Relaxed structures from a DFT study of Mo(CO)5 adsorbed on Si-terminated Mo3Si(110)

They can include metastable forms and reference structures, such as a clean host or a free molecule. Learned potentials proposed many of the starting structures, and made any amorphous part.

A slab (C5Mo73O5Si36), relaxed in rev-vdW-DF2 with the first 48 atoms held:
119
Lattice="14.6733 0 0 -4.8911 13.8341 0 0 0 25" pbc="T T F"
Si 7.337 0 6
Si 3.261 1.153 6
Si -0.815 2.306 6
Si 9.782 3.459 6
Si 5.706 4.611 6
Si 1.63 5.764 6
Si -2.446 6.917 6
Si 8.152 8.07 6
Si 4.076 9.223 6
Si 0 10.376 6
Si -4.076 11.528 6
Si 6.522 12.681 6
Mo 0.815 0.288 6.865
Mo 9.782 0.865 6.865
Mo 7.337 2.594 6.865
Mo 1.63 3.17 6.865
Mo -0.815 4.9 6.865
Mo 8.152 5.476 6.865
Mo 5.706 7.205 6.865
Mo 0 7.782 6.865
Mo -2.446 9.511 6.865
Mo 6.521 10.087 6.865
Mo 4.076 11.817 6.865
Mo -1.63 12.393 6.865
Mo 5.299 0.576 7.729
Mo 12.635 0.576 7.729
Mo 4.484 2.882 7.729
Mo 11.82 2.882 7.729
Mo 3.668 5.188 7.729
Mo 11.005 5.188 7.729
Mo 2.853 7.493 7.729
Mo 10.19 7.493 7.729
Mo 2.038 9.799 7.729
Mo 9.375 9.799 7.729
Mo 1.223 12.105 7.729
Mo 8.559 12.105 7.729
Mo 8.152 0.288 8.594
Mo 2.446 0.865 8.594
Mo 0 2.594 8.594
Mo 8.967 3.17 8.594
Mo 6.522 4.9 8.594
Mo 0.815 5.476 8.594
Mo -1.63 7.205 8.594
Mo 7.337 7.782 8.594
Mo 4.891 9.511 8.594
Mo -0.815 10.087 8.594
Mo -3.261 11.817 8.594
Mo 5.706 12.393 8.594
Si 0.012 0.011 9.444
Si 10.58 1.159 9.439
Si 6.528 2.304 9.421
Si 2.431 3.452 9.427
Si -1.622 4.621 9.446
Si 8.958 5.762 9.437
Si 4.908 6.924 9.428
Si 0.807 8.072 9.423
Si 7.324 10.361 9.44
Si 3.273 11.531 9.431
Si -0.83 12.677 9.431
Si -3.247 9.213 9.452
Mo 4.17 1.475 10.319
Mo 12.941 2.023 10.319
Mo 10.679 3.82 10.321
Mo 4.785 4.286 10.315
Mo 2.548 6.09 10.31
Mo 11.339 6.573 10.328
Mo 9.078 8.355 10.326
Mo 3.164 8.9 10.32
Mo 0.912 10.697 10.318
Mo 9.694 11.186 10.306
Mo 7.433 13.006 10.306
Mo 1.529 13.508 10.316
Mo 7.705 4.025 11.138
Mo -0.365 6.349 11.142
Mo 1.233 1.734 11.158
Mo 8.528 1.711 11.152
Mo 0.421 4.041 11.162
Mo 6.909 6.337 11.159
Mo 6.106 8.642 11.159
Mo -1.199 8.664 11.158
Mo 5.291 10.947 11.156
Mo -2.034 10.961 11.16
Mo 4.474 13.246 11.155
Mo -2.848 13.263 11.156
Mo 11.302 1.386 12.062
Mo 5.779 2.043 12.103
Mo 3.187 3.722 12.115
Mo 4.146 6.654 12.105
Mo 1.562 8.331 12.11
Mo 10.731 9.009 12.149
Mo 8.075 10.634 12.096
Mo 2.519 11.261 12.11
Mo -0.078 12.944 12.11
Mo 9.008 13.576 12.119
Mo 12.357 4.34 12.333
Mo 9.583 5.959 12.258
Si 9.832 3.431 12.63
Si -2.42 6.923 12.643
Si 3.336 1.181 12.691
Si 13.818 2.255 12.684
Si 5.617 4.582 12.688
Si 1.718 5.79 12.683
Si 8.227 8.117 12.687
Si 3.998 9.193 12.691
Si 0.082 10.409 12.692
Si 10.501 11.542 12.666
Si 6.591 12.698 12.681
Si 2.358 13.795 12.688
C 12.171 3.867 14.235
C 9.507 5.594 14.206
O 11.059 9.039 14.561
C 11.357 7.908 14.784
Mo 11.764 6.065 15.09
C -0.992 6.429 15.206
O 0.142 6.657 15.319
O 12.031 3.685 15.412
O 9.507 5.383 15.383
C 11.785 6.544 17.035
O 11.85 6.892 18.133

A slab (C5Mo73O5Si36), relaxed in rev-vdW-DF2 with the first 48 atoms held:
119
Lattice="14.6733 0 0 -4.8911 13.8341 0 0 0 25" pbc="T T F"
Si 7.337 0 6
Si 3.261 1.153 6
Si -0.815 2.306 6
Si 9.782 3.459 6
Si 5.706 4.611 6
Si 1.63 5.764 6
Si -2.446 6.917 6
Si 8.152 8.07 6
Si 4.076 9.223 6
Si 0 10.376 6
Si -4.076 11.528 6
Si 6.522 12.681 6
Mo 0.815 0.288 6.865
Mo 9.782 0.865 6.865
Mo 7.337 2.594 6.865
Mo 1.63 3.17 6.865
Mo -0.815 4.9 6.865
Mo 8.152 5.476 6.865
Mo 5.706 7.205 6.865
Mo 0 7.782 6.865
Mo -2.446 9.511 6.865
Mo 6.521 10.087 6.865
Mo 4.076 11.817 6.865
Mo -1.63 12.393 6.865
Mo 5.299 0.576 7.729
Mo 12.635 0.576 7.729
Mo 4.484 2.882 7.729
Mo 11.82 2.882 7.729
Mo 3.668 5.188 7.729
Mo 11.005 5.188 7.729
Mo 2.853 7.493 7.729
Mo 10.19 7.493 7.729
Mo 2.038 9.799 7.729
Mo 9.375 9.799 7.729
Mo 1.223 12.105 7.729
Mo 8.559 12.105 7.729
Mo 8.152 0.288 8.594
Mo 2.446 0.865 8.594
Mo 0 2.594 8.594
Mo 8.967 3.17 8.594
Mo 6.522 4.9 8.594
Mo 0.815 5.476 8.594
Mo -1.63 7.205 8.594
Mo 7.337 7.782 8.594
Mo 4.891 9.511 8.594
Mo -0.815 10.087 8.594
Mo -3.261 11.817 8.594
Mo 5.706 12.393 8.594
Si 0.016 0.004 9.437
Si 10.586 1.148 9.428
Si 6.537 2.306 9.437
Si 2.431 3.451 9.436
Si -1.615 4.616 9.434
Si 8.952 5.761 9.434
Si 4.904 6.926 9.438
Si 0.795 8.072 9.44
Si -3.251 9.223 9.428
Si 7.318 10.37 9.436
Si 3.268 11.534 9.435
Si -0.827 12.672 9.447
Mo 4.177 1.459 10.317
Mo 12.947 1.981 10.319
Mo 10.697 3.784 10.316
Mo 4.795 4.287 10.312
Mo 2.54 6.091 10.316
Mo 11.315 6.595 10.318
Mo 9.061 8.394 10.319
Mo 3.158 8.921 10.316
Mo 9.682 11.206 10.316
Mo 7.432 13.004 10.318
Mo 1.533 13.493 10.319
Mo 0.914 10.71 10.35
Mo 8.574 1.74 11.145
Mo -2.064 10.95 11.139
Mo 1.223 1.727 11.161
Mo 0.406 4.029 11.16
Mo 7.749 4.042 11.157
Mo -0.411 6.331 11.16
Mo 6.929 6.344 11.16
Mo -1.24 8.63 11.151
Mo 6.114 8.648 11.161
Mo 5.289 10.954 11.166
Mo -2.853 13.255 11.172
Mo 4.486 13.255 11.15
Mo 11.338 1.412 12.106
Mo 5.787 2.053 12.098
Mo 3.196 3.713 12.105
Mo 12.301 4.346 12.111
Mo 9.709 6.029 12.111
Mo 4.146 6.652 12.11
Mo 1.555 8.306 12.087
Mo 10.668 8.962 12.107
Mo 8.076 10.64 12.109
Mo 9.039 13.57 12.111
Mo 2.53 11.298 12.224
Mo -0.08 12.932 12.188
Si 7.277 0.023 12.645
Si 3.341 1.178 12.688
Si 13.78 2.274 12.69
Si 9.862 3.487 12.686
Si 5.629 4.586 12.684
Si 1.712 5.775 12.683
Si 12.147 6.883 12.69
Si 8.228 8.099 12.689
Si 3.997 9.182 12.681
Si -0.019 10.363 12.659
Si 10.513 11.5 12.687
Si 6.593 12.708 12.688
C 2.894 11.652 14.812
Mo 0.824 11.331 14.887
C 0.446 13.367 15.078
C 1.127 9.339 15.236
O 3.988 11.835 15.154
C -1.149 11.056 15.307
O 5.167 0.57 15.568
O 1.228 8.237 15.567
O -2.257 10.9 15.584
C 1.093 11.497 16.878
O 1.242 11.586 18.015

A slab (C5Mo73O5Si36), relaxed in rev-vdW-DF2 with the first 48 atoms held:
119
Lattice="14.6733 0 0 -4.8911 13.8341 0 0 0 25" pbc="T T F"
Si 7.337 0 6
Si 3.261 1.153 6
Si -0.815 2.306 6
Si 9.782 3.459 6
Si 5.706 4.611 6
Si 1.63 5.764 6
Si -2.446 6.917 6
Si 8.152 8.07 6
Si 4.076 9.223 6
Si 0 10.376 6
Si -4.076 11.528 6
Si 6.522 12.681 6
Mo 0.815 0.288 6.865
Mo 9.782 0.865 6.865
Mo 7.337 2.594 6.865
Mo 1.63 3.17 6.865
Mo -0.815 4.9 6.865
Mo 8.152 5.476 6.865
Mo 5.706 7.205 6.865
Mo 0 7.782 6.865
Mo -2.446 9.511 6.865
Mo 6.521 10.087 6.865
Mo 4.076 11.817 6.865
Mo -1.63 12.393 6.865
Mo 5.299 0.576 7.729
Mo 12.635 0.576 7.729
Mo 4.484 2.882 7.729
Mo 11.82 2.882 7.729
Mo 3.668 5.188 7.729
Mo 11.005 5.188 7.729
Mo 2.853 7.493 7.729
Mo 10.19 7.493 7.729
Mo 2.038 9.799 7.729
Mo 9.375 9.799 7.729
Mo 1.223 12.105 7.729
Mo 8.559 12.105 7.729
Mo 8.152 0.288 8.594
Mo 2.446 0.865 8.594
Mo 0 2.594 8.594
Mo 8.967 3.17 8.594
Mo 6.522 4.9 8.594
Mo 0.815 5.476 8.594
Mo -1.63 7.205 8.594
Mo 7.337 7.782 8.594
Mo 4.891 9.511 8.594
Mo -0.815 10.087 8.594
Mo -3.261 11.817 8.594
Mo 5.706 12.393 8.594
Si 0.01 0.009 9.431
Si 10.592 1.142 9.441
Si 6.544 2.309 9.441
Si 2.445 3.456 9.419
Si -1.614 4.613 9.435
Si 8.951 5.756 9.443
Si 4.902 6.915 9.423
Si 0.798 8.065 9.427
Si -3.247 9.237 9.441
Si 3.264 11.535 9.427
Si -0.834 12.675 9.442
Si 7.333 10.382 9.461
Mo 4.181 1.475 10.316
Mo 12.942 1.979 10.324
Mo 10.701 3.747 10.316
Mo 4.801 4.286 10.319
Mo 2.55 6.093 10.314
Mo 11.314 6.588 10.304
Mo 9.049 8.426 10.309
Mo 3.15 8.9 10.312
Mo 0.903 10.704 10.324
Mo 9.71 11.241 10.307
Mo 7.42 12.999 10.338
Mo 1.536 13.511 10.324
Mo 1.25 1.736 11.133
Mo 0.445 4.064 11.118
Mo 6.079 8.615 11.134
Mo 5.249 10.915 11.136
Mo 8.581 1.724 11.178
Mo 7.75 4.026 11.163
Mo 6.919 6.326 11.16
Mo -0.403 6.356 11.154
Mo -1.224 8.657 11.158
Mo -2.041 10.965 11.182
Mo 4.464 13.247 11.174
Mo -2.844 13.26 11.164
Mo 5.776 2.038 12.116
Mo 3.192 3.722 12.104
Mo 12.327 4.349 12.09
Mo 9.739 6.016 12.116
Mo 4.15 6.646 12.112
Mo 1.544 8.33 12.106
Mo 10.69 8.969 12.067
Mo 2.507 11.264 12.114
Mo -0.079 12.945 12.116
Mo 9.089 13.672 12.127
Mo 11.303 1.358 12.24
Mo 7.921 10.553 12.237
Si -0.788 2.384 12.643
Si 3.338 1.186 12.689
Si 9.874 3.498 12.696
Si 5.634 4.577 12.693
Si 1.711 5.795 12.685
Si 12.153 6.894 12.677
Si 8.258 8.046 12.662
Si 3.971 9.175 12.689
Si 0.075 10.401 12.697
Si 6.524 12.608 12.687
Si 2.36 13.806 12.698
Si 10.467 11.523 12.75
C 12.37 0.131 13.911
C 7.134 10.057 14.048
O 11.724 1.156 14.318
Mo 8.657 12.294 14.54
O 6.503 9.689 14.961
C -4.526 13.426 15.169
O 1.234 0.284 15.502
C 9.489 10.694 15.511
O 9.945 9.826 16.121
C 7.645 12.655 16.252
O 7.098 12.892 17.238

A slab (C5Mo73O5Si36), relaxed in rev-vdW-DF2 with the first 48 atoms held:
119
Lattice="14.6733 0 0 -4.8911 13.8341 0 0 0 25" pbc="T T F"
Si 7.337 0 6
Si 3.261 1.153 6
Si -0.815 2.306 6
Si 9.782 3.459 6
Si 5.706 4.611 6
Si 1.63 5.764 6
Si -2.446 6.917 6
Si 8.152 8.07 6
Si 4.076 9.223 6
Si 0 10.376 6
Si -4.076 11.528 6
Si 6.522 12.681 6
Mo 0.815 0.288 6.865
Mo 9.782 0.865 6.865
Mo 7.337 2.594 6.865
Mo 1.63 3.17 6.865
Mo -0.815 4.9 6.865
Mo 8.152 5.476 6.865
Mo 5.706 7.205 6.865
Mo 0 7.782 6.865
Mo -2.446 9.511 6.865
Mo 6.521 10.087 6.865
Mo 4.076 11.817 6.865
Mo -1.63 12.393 6.865
Mo 5.299 0.576 7.729
Mo 12.635 0.576 7.729
Mo 4.484 2.882 7.729
Mo 11.82 2.882 7.729
Mo 3.668 5.188 7.729
Mo 11.005 5.188 7.729
Mo 2.853 7.493 7.729
Mo 10.19 7.493 7.729
Mo 2.038 9.799 7.729
Mo 9.375 9.799 7.729
Mo 1.223 12.105 7.729
Mo 8.559 12.105 7.729
Mo 8.152 0.288 8.594
Mo 2.446 0.865 8.594
Mo 0 2.594 8.594
Mo 8.967 3.17 8.594
Mo 6.522 4.9 8.594
Mo 0.815 5.476 8.594
Mo -1.63 7.205 8.594
Mo 7.337 7.782 8.594
Mo 4.891 9.511 8.594
Mo -0.815 10.087 8.594
Mo -3.261 11.817 8.594
Mo 5.706 12.393 8.594
Si 10.588 1.152 9.415
Si 6.535 2.304 9.43
Si -1.625 4.62 9.425
Si 8.949 5.759 9.441
Si 4.912 6.915 9.442
Si 0.798 8.066 9.444
Si -3.243 9.231 9.443
Si 7.326 10.371 9.432
Si 3.276 11.536 9.435
Si -0.827 12.686 9.439
Si -4.88 13.832 9.424
Si 2.446 3.453 9.46
Mo 4.16 1.47 10.337
Mo 12.937 1.979 10.313
Mo 10.696 3.785 10.317
Mo 4.835 4.276 10.308
Mo 2.552 6.052 10.309
Mo 11.317 6.597 10.322
Mo 9.064 8.389 10.321
Mo 3.16 8.903 10.305
Mo 0.895 10.73 10.316
Mo 9.69 11.204 10.32
Mo 7.443 13 10.317
Mo 1.527 13.51 10.324
Mo 1.164 1.728 11.136
Mo 8.582 1.741 11.134
Mo 0.362 4.038 11.135
Mo 4.527 13.257 11.116
Mo 7.752 4.039 11.163
Mo -0.426 6.345 11.161
Mo 6.937 6.331 11.182
Mo 6.124 8.639 11.158
Mo -1.225 8.655 11.164
Mo 5.315 10.941 11.156
Mo -2.025 10.968 11.177
Mo -2.873 13.254 11.172
Mo 11.334 1.412 12.105
Mo 5.879 1.995 12.127
Mo 12.29 4.354 12.117
Mo 9.706 6.023 12.11
Mo 4.173 6.662 12.066
Mo 1.576 8.358 12.116
Mo 10.669 8.96 12.113
Mo 8.079 10.636 12.112
Mo 2.54 11.282 12.09
Mo 9.033 13.569 12.112
Mo 3.014 3.689 12.236
Mo -0.14 12.965 12.239
Si 2.515 13.789 12.643
Si 3.217 1.213 12.686
Si 13.751 2.28 12.691
Si 9.86 3.482 12.69
Si 1.699 5.849 12.661
Si 12.148 6.896 12.694
Si 8.235 8.101 12.694
Si 4.005 9.193 12.677
Si 0.097 10.402 12.696
Si 10.513 11.495 12.695
Si 6.598 12.706 12.687
Si 5.604 4.532 12.751
C 4.811 0.755 13.909
C 2.117 3.596 14.065
O 0.062 13.386 14.318
Mo 4.678 2.795 14.541
O 1.391 3.498 14.976
C 6.549 2.824 15.175
O 7.659 2.816 15.51
C 4.356 4.565 15.522
O 4.188 5.526 16.139
C 4.095 1.875 16.244
O 3.805 1.342 17.223

A slab (Mo72Si36), relaxed in rev-vdW-DF2 with the first 48 atoms held:
108
Lattice="14.6733 0 0 -4.8911 13.8341 0 0 0 20" pbc="T T F"
Si 7.337 0 6
Si 3.261 1.153 6
Si -0.815 2.306 6
Si 9.782 3.459 6
Si 5.706 4.611 6
Si 1.63 5.764 6
Si -2.446 6.917 6
Si 8.152 8.07 6
Si 4.076 9.223 6
Si 0 10.376 6
Si -4.076 11.528 6
Si 6.522 12.681 6
Mo 0.815 0.288 6.865
Mo 9.782 0.865 6.865
Mo 7.337 2.594 6.865
Mo 1.63 3.17 6.865
Mo -0.815 4.9 6.865
Mo 8.152 5.476 6.865
Mo 5.706 7.205 6.865
Mo 0 7.782 6.865
Mo -2.446 9.511 6.865
Mo 6.521 10.087 6.865
Mo 4.076 11.817 6.865
Mo -1.63 12.393 6.865
Mo 5.299 0.576 7.729
Mo 12.635 0.576 7.729
Mo 4.484 2.882 7.729
Mo 11.82 2.882 7.729
Mo 3.668 5.188 7.729
Mo 11.005 5.188 7.729
Mo 2.853 7.493 7.729
Mo 10.19 7.493 7.729
Mo 2.038 9.799 7.729
Mo 9.375 9.799 7.729
Mo 1.223 12.105 7.729
Mo 8.559 12.105 7.729
Mo 8.152 0.288 8.594
Mo 2.446 0.865 8.594
Mo 0 2.594 8.594
Mo 8.967 3.17 8.594
Mo 6.522 4.9 8.594
Mo 0.815 5.476 8.594
Mo -1.63 7.205 8.594
Mo 7.337 7.782 8.594
Mo 4.891 9.511 8.594
Mo -0.815 10.087 8.594
Mo -3.261 11.817 8.594
Mo 5.706 12.393 8.594
Si 0.016 0.005 9.436
Si 10.581 1.148 9.435
Si 6.538 2.311 9.436
Si 2.429 3.453 9.435
Si -1.614 4.617 9.436
Si 8.951 5.759 9.435
Si 4.907 6.922 9.435
Si 0.799 8.065 9.434
Si -3.245 9.228 9.435
Si 7.321 10.371 9.435
Si 3.277 11.534 9.434
Si -0.831 12.676 9.436
Mo 4.172 1.476 10.318
Mo 12.946 1.983 10.318
Mo 10.694 3.782 10.318
Mo 4.794 4.288 10.318
Mo 2.542 6.088 10.318
Mo 11.315 6.594 10.318
Mo 9.065 8.394 10.318
Mo 3.163 8.899 10.318
Mo 0.913 10.7 10.318
Mo 9.685 11.205 10.318
Mo 7.433 13.005 10.318
Mo 1.534 13.511 10.318
Mo 1.223 1.73 11.161
Mo 8.56 1.73 11.163
Mo 0.407 4.036 11.162
Mo 7.745 4.036 11.161
Mo -0.407 6.342 11.161
Mo 6.929 6.342 11.161
Mo -1.223 8.647 11.161
Mo 6.114 8.647 11.159
Mo -2.039 10.952 11.16
Mo 5.298 10.953 11.161
Mo -2.853 13.258 11.162
Mo 4.483 13.259 11.161
Mo 11.339 1.416 12.109
Mo 5.779 2.043 12.109
Mo 3.187 3.721 12.109
Mo 12.301 4.349 12.109
Mo 9.71 6.027 12.111
Mo 4.149 6.655 12.11
Mo 1.558 8.333 12.111
Mo 10.671 8.961 12.11
Mo 8.079 10.638 12.11
Mo 2.52 11.267 12.11
Mo -0.073 12.944 12.11
Mo 9.04 13.572 12.11
Si 3.339 1.181 12.687
Si 13.78 2.278 12.687
Si 9.861 3.487 12.687
Si 5.628 4.583 12.687
Si 1.709 5.793 12.687
Si 12.151 6.889 12.687
Si 8.23 8.098 12.686
Si 3.999 9.195 12.686
Si 0.078 10.403 12.686
Si 10.52 11.501 12.687
Si 6.6 12.71 12.687
Si 2.366 13.806 12.687
